Relaxed structures: amorphous Y59Si41 oxide

A learned potential made each cell by melting and quenching, and DFT then relaxed it at 0 K.

A cell of the glass, with its volume free (O63Si15Y22), relaxed in r2SCAN+rVV10:
100
Lattice="11.0271 0 0 0 11.0271 0 0 0 11.0271" pbc="T T T"
O 5.259 0.338 0.04
O 0.271 2.663 0.427
O 2.442 5.392 0.363
Si 4.111 1.349 0.636
O 6.977 4.817 0.602
O 1.496 8.794 0.65
O 7.693 9.97 0.579
Si 0.024 9.377 0.832
O 8.017 1.923 0.939
O 2.665 0.698 1.071
O 9.944 8.301 1.431
O 0.376 5.771 1.563
O 10.97 10.806 1.639
O 4.523 4.976 1.815
O 4.912 8.826 1.811
O 4.686 2.094 1.906
Y 9.834 2.452 1.936
Si 1.927 5.435 1.904
Si 7.513 4.811 2.184
O 9.119 4.523 2.297
Y 8.46 9.87 2.543
Y 6.626 1.524 2.739
O 7.432 6.389 2.691
Y 5.146 6.748 2.719
O 2.108 4.142 2.835
O 2.617 6.693 2.809
Y 9.888 6.52 2.863
O 6.72 3.737 3.023
Y 1.673 0.493 3.19
Si 4.942 9.617 3.257
O 6.404 10.335 3.309
O 8.657 0.856 3.35
Y 4.293 3.531 3.461
O 0.078 2.021 3.653
O 3.716 10.592 3.703
O 0.905 8.435 3.758
Si 1.754 7.08 4.154
O 4.949 8.34 4.302
O 9.344 8.389 4.341
O 0.544 5.993 4.422
O 5.487 2.01 4.488
O 2.634 2.091 4.477
O 4.985 5.307 4.649
Y 1.064 3.631 4.715
O 10.941 10.599 4.651
Si 10.815 9.024 4.82
Y 9.598 1.303 5.23
O 2.581 7.25 5.498
Y 4.131 0.977 5.619
O 9.937 3.567 5.572
Si 5.587 5.166 6.142
O 6.522 6.46 6.385
Y 4.568 7.946 6.373
O 11.014 8.526 6.35
Y 8.354 7.676 6.458
O 1.929 4.526 6.572
O 6.232 3.792 6.709
O 6.579 9.038 6.688
O 0.107 1.297 6.848
O 3.569 10.051 6.817
O 8.517 10.865 6.79
O 5.892 0.599 6.917
O 9.758 5.883 6.908
Si 9.684 4.279 6.996
O 4.298 5.382 7.149
Y 1.045 6.604 7.162
Si 6.977 10.496 7.292
O 3.791 2.662 7.419
Si 3.181 4.17 7.575
O 8.469 3.531 7.726
Y 10.423 10.186 7.98
O 10.829 3.743 8.082
O 2.679 7.968 8.079
Si 0.097 2.103 8.231
Si 6.936 3.562 8.157
Si 2.872 9.608 8.212
O 9.137 8.457 8.262
O 1.523 10.379 8.639
Y 4.83 1.025 8.882
O 6.795 10.42 8.938
O 6.642 2.264 9.05
O 1.44 2.235 9.089
O 2.786 4.728 9.051
O 6.649 4.868 9.143
O 10.076 1.19 9.166
O 0.591 6.632 9.365
O 3.958 9.772 9.417
Y 9.651 7.543 10.089
Y 0.703 4.422 10.189
O 9.226 5.288 10.174
Y 8.01 0.718 10.292
Si 7.636 5.542 10.312
Y 2.551 7.458 10.325
O 10.49 9.758 10.341
O 3.93 2.431 10.446
O 7.456 7.154 10.367
Y 1.044 0.773 10.627
Y 4.533 4.73 10.735
O 4.626 7.003 10.657
Y 5.821 9.012 10.723

A cell of the glass, with its volume free (O63Si15Y22), relaxed in r2SCAN+rVV10:
100
Lattice="11.011 0 0 0 11.011 0 0 0 11.011" pbc="T T T"
O 2.516 1.061 0.009
Y 3.26 3.025 0.085
Si 8.405 4.765 0.282
O 1.633 7.532 0.32
O 5.518 2.124 0.411
O 9.994 4.522 0.417
O 4.355 9.533 0.462
Y 5.969 10.875 0.616
O 7.933 6.26 0.734
O 0.058 10.885 0.709
O 1.856 4.991 0.928
Y 10.643 8.6 0.882
Si 10.042 1.138 0.954
O 7.687 3.614 1.224
Y 2.51 10.339 1.31
O 8.581 0.477 1.443
Si 6.181 3.028 1.562
O 5.191 4.353 1.629
O 4.23 6.804 1.693
O 10.351 2.153 2.196
Y 0.183 4.199 2.182
O 10.749 6.738 2.246
O 4.407 0.457 2.283
O 2.842 2.81 2.492
O 1.235 8.939 2.463
Si 5.044 5.715 2.552
O 6.739 10.112 2.646
Y 2.006 6.874 2.656
O 9.247 9.156 2.69
Y 8.614 6.629 2.841
Si 8.303 10.496 2.751
O 6.456 2.259 2.962
Si 3.343 1.372 3.077
O 2.123 0.352 3.35
O 6.436 6.095 3.321
O 9.422 4.675 3.5
Y 8.563 2.676 3.631
O 4.115 5.366 3.873
O 1.21 4.954 4.034
O 8.47 0.413 4.092
Y 10.944 8.994 4.293
Y 5.82 0.265 4.368
O 4.037 1.691 4.543
Y 2.882 3.704 4.644
O 1.892 7.809 4.733
O 9.496 7.07 4.88
O 7.326 3.797 5.32
O 10.121 2.573 5.357
Y 10.478 5.186 5.471
Y 5.718 5.657 5.489
Y 2.507 0.062 5.64
O 4.526 10.031 5.568
O 0.334 10.599 5.596
O 1.746 2.151 5.76
O 9.046 9.274 5.772
O 7.083 7.313 6.028
Si 2.535 7.525 6.19
Si 8.651 7.777 6.156
O 4.114 7.142 6.276
O 6.91 0.101 6.427
Y 9.423 0.276 6.438
Si 0.342 2.529 6.431
O 4.059 4.163 6.567
Si 7.771 3.721 6.88
O 0.628 4.038 6.993
O 1.556 6.475 6.961
O 2.166 8.922 7.039
O 9.114 4.488 7.21
Y 5.576 8.755 7.184
O 9.435 7.135 7.431
O 5.311 1.933 7.496
O 7.917 2.19 7.495
O 6.388 4.37 7.564
Si 6.681 1.101 7.658
O 10.824 1.707 7.711
Si 4.996 3.503 7.761
O 2.516 0.321 7.925
O 7.564 8.938 8.132
Y 2.358 4.691 8.2
Si 2.644 9.805 8.394
Y 0.214 7.819 8.494
O 9.445 10.616 8.667
O 4.072 9.198 8.762
O 5.839 7.157 9.021
O 6.832 0.313 9.075
O 4.207 3.673 9.119
Y 10.282 3.769 9.226
Si 8.02 10.071 9.205
Y 7.928 7.012 9.4
O 0.6 5.763 9.494
O 1.436 9.552 9.461
Y 0.851 0.861 9.564
O 1.482 3.173 9.584
O 8.187 4.695 9.698
O 3.075 5.995 9.843
O 9.865 7.894 10.052
O 10.032 1.899 10.535
Y 4.422 7.633 10.483
Si 1.69 6.045 10.7
O 7.63 9.521 10.678

A cell of the glass, with its volume free (O65Si16Y22), relaxed in r2SCAN+rVV10:
103
Lattice="11.0668 0 0 0 11.0668 0 0 0 11.0668" pbc="T T T"
Y 1.508 1.051 0.025
O 10.178 0.705 0.291
Y 5.784 6.43 0.279
O 3.164 5.078 0.59
Y 0.596 5.217 0.628
O 5.909 10.397 0.835
Y 7.489 3.188 0.994
Si 4.297 10.605 1.11
Si 9.154 10.853 1.11
Y 4.059 2.843 1.221
O 7.699 7.36 1.171
O 1.316 10.207 1.208
O 1.148 2.775 1.534
O 10.065 6.516 1.483
O 5.666 4.276 1.55
O 3.758 9.125 1.595
O 9.939 9.561 1.782
O 8.176 0.717 1.992
O 3.859 0.818 1.973
Si 3.285 5.582 2.155
Si 8.595 6.518 2.205
O 2.009 6.572 2.286
O 8.023 5.015 2.515
O 4.598 6.493 2.545
Si 0.41 9.928 2.492
O 0.159 4.691 2.925
Si 0.395 3.062 2.953
O 3.422 4.265 3.142
O 0.137 0.192 3.283
O 9.963 2.556 3.35
O 7.167 2.645 3.422
O 1.013 8.762 3.445
Si 7.599 1.071 3.512
Y 5.846 4.621 3.641
Y 3.388 8.235 3.591
O 6.25 0.18 3.691
O 8.949 7.104 3.689
Y 0.219 6.719 3.805
O 5.617 8.625 3.989
O 1.201 2.668 4.34
Y 9.054 4.302 4.45
Si 5.595 10.115 4.625
O 8.587 0.519 4.671
O 4.015 10.552 4.786
O 2.346 6.363 4.886
Y 10.825 1.024 5.098
O 7.16 5.458 5.248
Y 2.499 4.072 5.343
Y 7.349 7.664 5.266
O 10.574 5.478 5.536
O 4.893 3.977 5.583
O 3.558 1.901 5.832
O 1.672 0.006 5.976
Si 3.247 0.29 6.007
O 6.382 9.909 6.035
O 8.886 2.777 6.109
O 3.533 8.314 6.13
Si 2.738 6.94 6.395
O 9.289 7.955 6.377
Si 4.872 2.637 6.496
O 6.111 1.682 6.554
Y 7.772 0.436 6.739
O 10.259 10.545 6.834
O 3.495 5.704 7.114
O 1.318 7.336 7.091
O 6.289 7.345 7.111
O 1.794 3.52 7.41
Y 5.877 5.343 7.419
Si 9.53 9.165 7.408
Y 10.543 6.327 7.518
O 3.786 10.903 7.482
Si 8.923 3.117 7.673
Y 1.706 9.512 7.732
O 10.331 3.913 7.935
O 4.664 3.192 8.018
Y 5.147 8.937 8.04
O 8.276 9.841 8.141
O 7.923 4.27 8.319
O 8.704 1.714 8.424
Si 0.687 3.37 8.572
O 10.476 8.579 8.594
O 3.203 8.503 8.947
Y 10.077 0.189 9.24
O 0.451 1.906 9.172
Y 3.274 4.569 9.235
O 6.173 10.726 9.248
Y 4.738 1.308 9.4
O 5.017 5.778 9.413
O 9.264 6.242 9.418
O 1.048 4.586 9.604
O 1.039 10.392 9.609
Si 8.559 4.85 9.841
O 6.222 8.36 10.153
O 3.1 2.537 10.321
Si 6.639 9.868 10.554
O 9.464 3.871 10.746
O 7.24 5.003 10.706
O 3.574 10.853 10.706
O 0.697 7.275 10.782
Y 9.712 7.914 10.811
Y 2.267 8.772 10.869
O 8.303 10.071 10.929
O 5.842 2.145 11.048

A cell of the glass, with its volume free (O63Si15Y22), relaxed in r2SCAN+rVV10:
100
Lattice="10.9607 0 0 0 10.9607 0 0 0 10.9607" pbc="T T T"
Y 1.832 6.951 0.256
O 2.942 0.419 0.443
O 3.457 8.475 0.424
O 5.673 3.124 0.642
O 8.572 2.148 0.747
O 0.24 2.426 0.755
O 9.605 4.577 0.94
Y 0.717 0.341 0.951
O 6.067 10.838 1.032
O 5.945 5.912 1.291
Si 9.837 3.023 1.365
Y 4.217 4.54 1.526
O 2.14 5.268 1.482
O 0.685 7.863 1.82
Y 4.101 10.099 1.943
Y 7.703 9.427 2.007
Y 6.555 1.788 2.201
Y 7.915 5.743 2.161
O 10.228 10.154 2.204
O 8.897 7.668 2.641
O 5.754 8.423 2.646
O 1.831 10.11 2.639
Si 0.482 9.122 2.737
O 4.445 1.155 2.792
O 10.113 2.828 2.963
O 7.804 3.578 2.98
O 3.061 3.378 3.149
Y 0.995 4.455 3.088
O 7.814 0.292 3.277
O 3.817 6.856 3.805
Si 3.901 2.211 3.876
Si 4.896 8.092 3.965
Si 8.97 3.524 4.17
O 9.772 4.961 4.2
O 7.496 6.239 4.228
O 4.111 9.479 4.222
O 5.364 2.922 4.297
O 1.21 6.291 4.254
O 0.166 8.991 4.332
O 0.624 0.79 4.531
Y 9.516 10.878 4.474
Y 9.759 7.165 4.736
Si 2.635 6.588 4.951
O 3.255 1.444 5.14
O 1.14 3.507 5.097
Y 2.239 10.263 5.138
O 9.745 2.39 5.291
Si 0.451 2.111 5.436
O 5.701 7.668 5.379
O 7.71 3.497 5.453
Si 6.661 6.304 5.542
O 8.671 9.082 5.602
Si 6.078 3.484 5.658
O 2.553 8.029 5.835
O 5.688 5.053 5.855
O 2.972 5.515 6.066
O 9.003 0.393 6.811
O 7.718 6.511 6.772
O 0.339 6.934 6.84
O 0.909 1.758 6.949
O 5.738 2.555 6.937
Y 1.117 4.782 6.939
Si 8.417 9.798 7.049
O 1.027 9.628 7.07
Si 1.457 8.051 7.153
O 3.626 10.383 7.187
Y 3.592 1.604 7.298
Y 4.957 8.657 7.327
Y 8.63 2.726 7.395
O 10.066 4.273 7.631
O 6.88 9.779 7.578
O 9.43 9.304 8.213
Y 10.947 0.19 8.305
Si 7.369 6.074 8.336
O 3.638 3.64 8.367
O 7.372 4.432 8.506
O 2.404 7.839 8.463
O 5.919 6.752 8.607
O 2.149 1.07 9.11
O 9.876 1.983 9.285
O 1.428 4.794 9.255
O 8.515 6.564 9.349
O 7.358 1.696 9.357
O 4.903 9.196 9.389
O 4.636 1.258 9.503
Y 5.742 3.274 9.453
Y 2.784 9.737 9.485
Si 2.907 4.329 9.635
Y 10.138 5.035 9.694
Y 6.492 10.525 9.866
Si 8.709 1.415 10.237
O 10.919 6.904 10.228
Y 9.515 8.482 10.182
O 0.576 9.984 10.169
Si 3.208 1.532 10.266
O 3.853 5.461 10.337
O 8.794 10.802 10.544
Y 5.398 7.383 10.722
O 3 3.074 10.766
O 7.318 8.579 10.922

A cell of the glass, with its volume free (O63Si15Y22), relaxed in r2SCAN+rVV10:
100
Lattice="11.0036 0 0 0 11.0036 0 0 0 11.0036" pbc="T T T"
Y 5.444 0.876 0.428
O 9.122 2.185 0.529
Y 2.828 5.591 0.511
O 4.972 4.767 0.633
Y 8.155 9.314 0.587
O 4.518 9.807 0.917
O 9.157 7.312 0.981
Si 10.795 7.384 0.978
Y 7.363 5.951 1.142
O 2.965 7.623 1.054
O 0.449 5.881 1.243
O 3.602 1.82 1.256
O 6.452 7.931 1.261
O 1.042 1.686 1.389
Y 10.511 3.596 1.367
O 6.49 2.574 1.503
Y 0.323 10.394 1.457
Si 5.584 9.137 1.943
O 6.653 10.356 2.086
Si 2.418 1.361 2.233
O 2.946 4.34 2.398
O 0.314 8.182 2.369
O 9.265 10.415 2.43
Y 7.924 1.39 2.55
O 8.932 5.205 2.581
O 2.41 10.797 2.723
Y 5.198 3.627 2.792
Y 2.683 8.469 2.921
O 9.671 2.6 3.028
O 6.501 5.418 3.047
O 4.86 8.573 3.289
O 5.508 1.453 3.665
O 2.389 2.126 3.677
Y 10.876 6.172 3.712
Si 2.394 3.821 3.822
O 0.836 4.189 4.03
Si 7.963 5.243 4.021
Si 9.617 10.37 4.057
O 0.212 10.557 4.052
O 2.137 6.711 4.187
O 7.169 3.723 4.57
O 8.934 0.736 4.727
O 7.774 6.742 4.758
O 3.56 4.055 4.901
O 9.421 4.994 4.946
O 8.95 9.195 4.928
Si 5.492 0.614 5.023
Y 10.147 2.888 5.037
Y 2.048 0.159 5.061
Y 6.023 7.952 5.122
O 6.232 10.198 5.145
O 2.39 8.971 5.352
Si 1.793 7.481 5.59
O 0.18 7.31 5.676
O 4.096 0.641 5.88
O 6.531 1.494 6.036
O 0.934 1.846 6.053
Si 7.061 3.059 6.057
O 5.257 6.446 6.485
O 8.554 2.958 6.64
Y 9.166 7.494 6.558
Y 8.112 10.698 6.572
Y 3.992 4.802 6.897
O 2.394 6.613 6.896
O 5.987 3.646 7.113
O 7.049 8.515 7.128
Si 1.314 2.282 7.561
O 9.647 9.495 7.57
O 2.886 2.677 7.832
O 8.315 5.885 7.807
O 0.37 3.601 7.945
Y 4.936 1.447 7.971
O 6.482 10.824 8.183
Y 6.347 6.534 8.389
Si 1.871 7.056 8.434
O 1.651 8.64 8.354
Si 6.46 9.257 8.546
O 0.97 1.054 8.561
Y 8.558 3.868 8.679
O 0.604 6.059 8.738
O 5.038 8.557 8.838
O 8.851 1.618 8.906
O 4.739 5.03 9.016
Y 0.094 9.983 9.059
Si 0.487 4.536 9.325
O 4.035 0.382 9.622
O 2.921 6.784 9.589
O 7.456 8.6 9.644
O 5.416 2.635 9.869
O 10.105 4.387 10.132
O 7.048 4.844 10.104
Si 5.508 4.213 10.193
Y 3.313 9.027 10.236
Y 2.334 1.566 10.275
O 1.663 3.961 10.293
Si 8.829 1.069 10.403
O 9.869 10.815 10.722
O 7.45 0.332 10.83
O 0.141 8.426 10.813
O 1.718 10.55 10.762

A cell of the glass, with its volume free (O63Si15Y22), relaxed in r2SCAN+rVV10:
100
Lattice="10.9529 0 0 0 10.9529 0 0 0 10.9529" pbc="T T T"
O 4.247 1.774 0.439
O 7.266 8.657 0.506
Si 5.591 0.846 0.625
O 0.677 5.053 0.582
Y 9.509 8.674 0.59
O 9.72 1.328 0.653
O 9.171 6.384 0.68
O 6.915 1.808 0.758
O 4.985 7.697 0.934
O 1.368 1.519 1
O 2.672 6.682 1.02
Si 7.945 5.342 1.06
O 0.268 10.055 1.245
Y 2.165 8.791 1.346
Si 0.043 0.679 1.488
Si 6.421 7.944 1.67
O 5.522 10.619 1.66
Si 1.527 5.779 1.792
O 8.43 4.085 1.885
Y 4.466 5.691 1.927
O 6.88 6.315 1.96
Y 2.958 2.433 2.418
O 2.416 4.635 2.505
Y 8.503 2.053 2.636
O 0.777 6.898 2.643
O 4.956 3.664 2.67
O 8.946 8.266 2.767
O 10.528 1.071 2.964
O 6.272 8.53 3.16
O 3.148 9.044 3.291
O 8.157 10.783 3.597
O 4.118 1.139 3.67
Y 5.837 10.744 3.798
Si 5.743 3.361 4.03
Si 8.833 9.346 3.971
O 6.705 2.056 4.052
O 4.341 6.761 4.051
O 6.841 4.614 4.248
O 1.662 2.196 4.277
O 9.426 3.354 4.322
O 10.417 9.38 4.444
Y 10.729 7.111 4.528
Si 3.699 8.228 4.549
Y 6.735 7.016 4.723
Y 0.227 0.379 4.921
Si 8.354 4.397 4.941
O 8.848 5.938 4.89
O 1.247 5.551 5.122
O 8.065 8.716 5.31
O 4.792 3.44 5.368
O 4.925 9.111 5.396
Y 3.266 1.441 5.595
Y 0.415 3.646 5.556
O 2.679 7.806 5.742
O 2.042 10.606 5.73
Y 3.28 5.518 5.863
O 5.471 0.496 6.227
O 8.023 3.832 6.427
O 5.36 6.4 6.379
O 2.394 3.291 6.639
O 0.087 1.756 6.652
O 10.654 7.673 6.769
Si 5.208 9.949 6.868
Y 6.272 2.571 6.981
O 10.328 10.343 7.178
O 10.625 4.97 7.339
Y 1.687 9.151 7.253
Y 8.689 8.735 7.637
O 6.468 9.419 7.73
Si 0.073 6.466 7.813
O 7.53 6.731 7.816
Si 10.936 0.728 7.902
Si 5.964 6.238 7.865
O 3.905 9.962 7.854
Si 3 3.393 8.138
O 3.406 4.947 8.145
O 4.3 2.356 8.245
O 6.079 4.64 8.223
O 1.568 6.891 8.305
O 1.395 0.169 8.532
Y 8.46 4.721 8.463
O 7.375 2.485 8.823
O 5.068 7.093 8.937
O 10.119 1.537 9.036
O 9.944 6.716 9.068
O 2.067 2.845 9.336
Y 3.26 0.578 9.591
O 8.837 9.732 9.611
Y 3.188 6.35 9.799
O 5.757 0.251 10.028
Y 8.209 0.828 9.963
O 9.955 4.527 10.036
Y 5.48 8.994 10.018
Y 5.708 3.467 10.19
Y 0.24 2.881 10.465
O 3.286 9.518 10.54
O 7.238 4.957 10.614
Si 10.475 6.046 10.636
O 4.233 4.806 10.908
O 0.354 7.485 10.94
